Relaxed structures: Fm-3m NaI(100) on Fddd BaAu2P4(001)

6 cells of NaI(100) on 4 of BaAu2P4(001), with [011] along [010]; the film is strained by −1.4% and −3.7% in the plane and +1.4% along its normal. The learned potential PET-MAD placed the film on the substrate, for up to three pairs of terminations. DFT then relaxed up to 6 Å on each side of the interface, with the rest of the substrate held and the rest of the film rigid, and the same atoms of each slab alone.

The interface (40 Au, 20 Ba, 36 I, 36 Na and 80 P atoms), relaxed in r2SCAN+rVV10:
212
Lattice="7.1747 5.2573 0 -7.7047 10.5146 0 0 0 57.6" pbc="T T F"
Au -3.839 5.246 6.616
Au 1.675 5.246 6.616
Au -7.691 10.503 6.616
Au -2.178 10.503 6.616
P -0.127 2.303 6.821
P 1.831 2.926 6.798
P -3.98 7.561 6.821
P 1.534 7.561 6.821
P -2.022 8.183 6.798
P 3.492 8.183 6.798
P -2.319 12.818 6.821
P -0.36 13.44 6.798
Ba -1.083 5.254 8.41
Ba 4.431 5.254 8.41
Ba -4.935 10.511 8.41
Ba 0.578 10.511 8.41
P 0.238 1.708 10.163
P 1.428 3.551 10.164
P -3.614 6.966 10.163
P 1.899 6.966 10.163
P -2.424 8.809 10.164
P 3.09 8.809 10.164
P -1.953 12.223 10.163
P -0.763 14.066 10.164
Au -1.923 2.629 10.313
Au -5.775 7.886 10.313
Au -0.262 7.886 10.313
Au -4.114 13.144 10.313
Au -1.096 5.257 12.019
Au 4.418 5.257 12.019
Au -4.948 10.515 12.019
Au 0.566 10.515 12.019
P 0.591 0.924 12.2
P 1.07 4.333 12.2
P -3.261 6.181 12.2
P 2.252 6.182 12.2
P -2.782 9.591 12.2
P 2.731 9.591 12.2
P -1.6 11.439 12.2
P -1.121 14.848 12.2
Ba -1.926 2.629 13.911
Ba 3.587 2.629 13.911
Ba -5.779 7.886 13.911
Ba -0.265 7.886 13.911
P 0.602 4.972 15.623
P 6.115 4.972 15.623
P -2.793 5.542 15.623
P 2.72 5.542 15.623
P -3.251 10.23 15.623
P 2.263 10.23 15.623
P -6.646 10.8 15.623
P -1.132 10.8 15.623
Au 0.831 2.629 15.803
Au -3.022 7.886 15.803
Au 2.492 7.886 15.803
Au -1.361 13.143 15.803
Au -1.926 2.629 17.485
Au 3.587 2.629 17.485
Au -5.779 7.886 17.485
Au -0.265 7.886 17.485
P -2.155 4.972 17.666
P 3.359 4.972 17.666
P -0.036 5.542 17.666
P 5.477 5.542 17.666
P -6.007 10.23 17.666
P -0.494 10.23 17.666
P -3.889 10.8 17.666
P 1.625 10.8 17.666
Ba 0.831 2.629 19.377
Ba -3.022 7.886 19.377
Ba 2.492 7.886 19.377
Ba -1.361 13.143 19.377
P -1.687 4.333 21.088
P 3.827 4.333 21.088
P -0.505 6.181 21.088
P 5.009 6.182 21.088
P -5.539 9.591 21.088
P -0.025 9.591 21.088
P -4.357 11.439 21.088
P 1.157 11.439 21.088
Au 0 0 21.269
Au -3.852 5.257 21.269
Au 1.661 5.257 21.269
Au -2.191 10.515 21.269
Au 0.831 2.629 22.951
Au -3.022 7.886 22.951
Au 2.492 7.886 22.951
Au -1.361 13.143 22.951
P -1.335 3.553 23.131
P 4.178 3.553 23.131
P -0.856 6.962 23.131
P 4.657 6.962 23.131
P -5.188 8.81 23.131
P 0.326 8.81 23.131
P -4.708 12.219 23.131
P 0.805 12.219 23.131
Ba 0 0 24.843
Ba -3.852 5.257 24.843
Ba 1.661 5.257 24.843
Ba -2.191 10.515 24.843
P 2.528 2.344 26.554
P -0.867 2.914 26.554
P -1.324 7.601 26.554
P 4.189 7.601 26.554
P -4.719 8.171 26.554
P 0.794 8.171 26.554
P 0.337 12.858 26.554
P -3.058 13.428 26.554
Au -1.096 5.257 26.735
Au 4.418 5.257 26.735
Au -4.948 10.515 26.735
Au 0.566 10.515 26.735
Au 1.639 5.264 28.417
Au -7.678 10.521 28.399
Au -2.172 10.527 28.416
Au 3.281 10.529 28.422
P -0.248 2.312 28.575
P 1.852 2.933 28.613
P -4.143 7.594 28.592
P 1.39 7.582 28.585
P -2.029 8.198 28.614
P 3.496 8.194 28.607
P -2.468 12.839 28.582
P -0.365 13.457 28.615
Ba -1.137 4.853 30.312
Ba 4.445 4.996 30.266
Ba 0.585 10.138 30.448
Ba -4.883 10.287 30.351
P -2.124 8.139 31.176
P -0.476 13.454 31.159
P 1.623 2.994 31.395
P 3.298 8.185 31.383
Au 0.032 7.358 31.848
Au -5.471 7.499 31.778
P -1.696 11.925 31.922
Au -3.869 12.841 31.907
P 0.507 1.353 32.036
P -3.308 6.621 31.996
Au 5.491 7.46 31.978
P 2.214 6.551 32.091
I 1.79 10.475 34.649
I -4.276 11.358 34.84
I 0.801 4.445 34.862
Na -2.282 4.981 34.868
Na -4.739 8.271 34.947
Na -1.208 11.102 34.87
Na 0.411 1.387 35.046
Na 3.914 3.986 34.987
Na 1.441 7.44 35.012
I -0.661 14.15 34.977
I 4.536 7.076 35.08
I -1.609 8.016 35.078
I 3.923 3.983 38.141
Na 0.838 4.454 38.102
I -2.236 4.889 38.114
I -4.775 8.355 38.128
Na 1.869 10.558 38.078
I -1.178 11.034 38.132
Na -4.245 11.417 38.133
Na -0.683 14.098 38.139
I 0.4 1.387 38.199
Na 4.492 7.062 38.226
I 1.41 7.503 38.176
Na -1.677 7.959 38.198
Na 0.365 1.373 41.382
Na 3.953 4.001 41.382
I 0.875 4.439 41.382
Na -2.203 4.878 41.382
I 4.462 7.068 41.382
Na 1.384 7.506 41.382
I -1.694 7.944 41.382
Na -4.771 8.382 41.382
I 1.894 10.573 41.382
Na -1.184 11.011 41.382
I -4.262 11.449 41.382
I -0.674 14.078 41.382
I 0.365 1.373 44.617
I 3.953 4.001 44.617
Na 0.875 4.439 44.617
I -2.203 4.878 44.617
Na 4.462 7.068 44.617
I 1.384 7.506 44.617
Na -1.694 7.944 44.617
I -4.771 8.382 44.617
Na 1.894 10.573 44.617
I -1.184 11.011 44.617
Na -4.262 11.449 44.617
Na -0.674 14.078 44.617
I 0.881 4.44 47.803
I 4.468 7.069 47.803
I -1.688 7.945 47.803
I 1.9 10.573 47.803
I -4.256 11.45 47.803
I -0.669 14.078 47.803
Na 0.375 1.376 47.876
Na 3.962 4.005 47.876
Na -2.193 4.881 47.876
Na 1.394 7.51 47.876
Na -4.761 8.386 47.876
Na -1.174 11.014 47.876
Na 0.886 4.445 50.92
Na 4.473 7.074 50.92
Na -1.683 7.95 50.92
Na 1.905 10.579 50.92
Na -4.251 11.455 50.92
Na -0.663 14.084 50.92
I 0.377 1.377 51.127
I 3.964 4.005 51.127
I -2.192 4.881 51.127
I 1.396 7.51 51.127
I -4.76 8.386 51.127
I -1.173 11.015 51.127

The strained slab of Fm-3m NaI(100) alone (36 I and 36 Na atoms), relaxed in r2SCAN+rVV10:
72
Lattice="7.1747 5.2573 0 -7.7047 10.5146 0 0 0 30.24" pbc="T T F"
I 0.87 4.436 7.001
I 4.457 7.066 7.006
I -1.698 7.946 6.996
I 1.896 10.571 6.992
I -4.259 11.448 7.016
I -0.678 14.08 6.998
Na 0.367 1.377 7.21
Na 3.947 3.999 7.197
Na -2.204 4.884 7.196
Na 1.381 7.505 7.201
Na -4.78 8.383 7.198
Na -1.181 11.013 7.201
Na 0.868 4.433 10.229
Na 4.455 7.061 10.228
Na -1.7 7.941 10.231
Na 1.896 10.57 10.232
Na -4.258 11.457 10.241
Na -0.678 14.076 10.241
I 0.359 1.368 10.32
I 3.945 3.993 10.316
I -2.207 4.87 10.314
I 1.376 7.501 10.315
I -4.774 8.382 10.312
I -1.182 11.007 10.314
Na 0.354 1.367 13.503
Na 3.941 3.996 13.503
I 0.863 4.434 13.503
Na -2.214 4.872 13.503
I 4.451 7.062 13.503
Na 1.373 7.501 13.503
I -1.705 7.939 13.503
Na -4.783 8.377 13.503
I 1.882 10.567 13.503
Na -1.195 11.005 13.503
I -4.273 11.444 13.503
I -0.686 14.072 13.503
I 0.354 1.367 16.737
I 3.941 3.996 16.737
Na 0.863 4.434 16.737
I -2.214 4.872 16.737
Na 4.451 7.062 16.737
I 1.373 7.501 16.737
Na -1.705 7.939 16.737
I -4.783 8.377 16.737
Na 1.882 10.567 16.737
I -1.195 11.005 16.737
Na -4.273 11.444 16.737
Na -0.686 14.072 16.737
I 0.869 4.434 19.924
I 4.457 7.063 19.924
I -1.699 7.939 19.924
I 1.888 10.568 19.924
I -4.267 11.444 19.924
I -0.68 14.073 19.924
Na 0.364 1.37 19.997
Na 3.951 3.999 19.997
Na -2.205 4.875 19.997
Na 1.383 7.504 19.997
Na -4.773 8.38 19.997
Na -1.186 11.009 19.997
Na 0.874 4.44 23.041
Na 4.462 7.068 23.041
Na -1.694 7.945 23.041
Na 1.893 10.573 23.041
Na -4.262 11.449 23.041
Na -0.675 14.078 23.041
I 0.365 1.371 23.248
I 3.952 4 23.248
I -2.203 4.876 23.248
I 1.384 7.504 23.248
I -4.771 8.381 23.248
I -1.184 11.009 23.248
